Relaxed surfaces of S15Cu11Zn3Ge (P31m)

Miller indices refer to the conventional cell with roughly a = 6.5 Å, c = 14.4 Å. A slab's termination, or an adsorbate's site, needn't be the most stable one. Unless it was free, the lattice is the bulk crystal's, which may come from another functional.

A (10-10) slab (22 Cu, 2 Ge, 30 S and 6 Zn atoms), relaxed in r2SCAN with the first 20 atoms held:
60
Lattice="6.5136 0 0 0 14.418 0 0 0 23.5787" pbc="T T F"
S 4.341 1.054 10.846
Zn 4.335 4.832 10.836
S 4.339 7.216 10.844
Cu 0 7.962 10.849
S 0 10.308 10.849
Cu 0 12.626 10.849
Cu 2.168 1.778 10.854
S 2.165 4.061 10.86
Cu 2.169 10.48 10.853
S 4.353 13.366 10.868
S 1.084 1.054 12.732
Cu 5.425 1.778 12.724
S 5.422 4.061 12.719
Zn 1.078 4.832 12.743
S 1.082 7.216 12.735
Cu 3.257 7.962 12.73
S 3.257 10.308 12.73
Cu 5.426 10.48 12.726
Cu 3.257 12.626 12.73
S 1.096 13.366 12.711
S 6.242 10.338 6.606
S 2.135 4.069 6.9
S 4.353 7.262 7.122
S 4.34 13.373 7.089
S 4.424 1.014 7.155
Zn 4.048 5.014 7.5
Cu 6.317 12.403 7.476
Cu 2.518 2.025 7.607
Cu 6.358 8.296 7.584
Cu 1.539 10.437 7.725
Cu 5.612 10.39 8.824
Zn 1.177 4.785 8.859
S 1.097 1.06 9.001
Cu 5.447 1.773 8.994
S 5.486 4.057 8.961
S 1.142 7.185 8.99
Ge 3.29 7.883 8.964
S 3.301 10.184 8.958
Cu 3.277 12.832 8.962
S 1.085 13.364 8.985
S 4.354 1.06 14.578
Cu 2.19 1.773 14.585
S 2.229 4.057 14.618
S 4.399 7.185 14.588
Ge 0.033 7.883 14.614
S 0.045 10.184 14.621
Cu 0.02 12.832 14.616
S 4.342 13.364 14.594
Zn 4.434 4.785 14.72
Cu 2.355 10.39 14.754
Cu 4.796 10.437 15.853
Cu 5.774 2.025 15.972
Cu 3.101 8.296 15.995
Zn 0.791 5.014 16.079
Cu 3.06 12.403 16.102
S 1.168 1.014 16.423
S 1.096 7.262 16.457
S 1.083 13.373 16.49
S 5.392 4.069 16.679
S 2.985 10.338 16.972
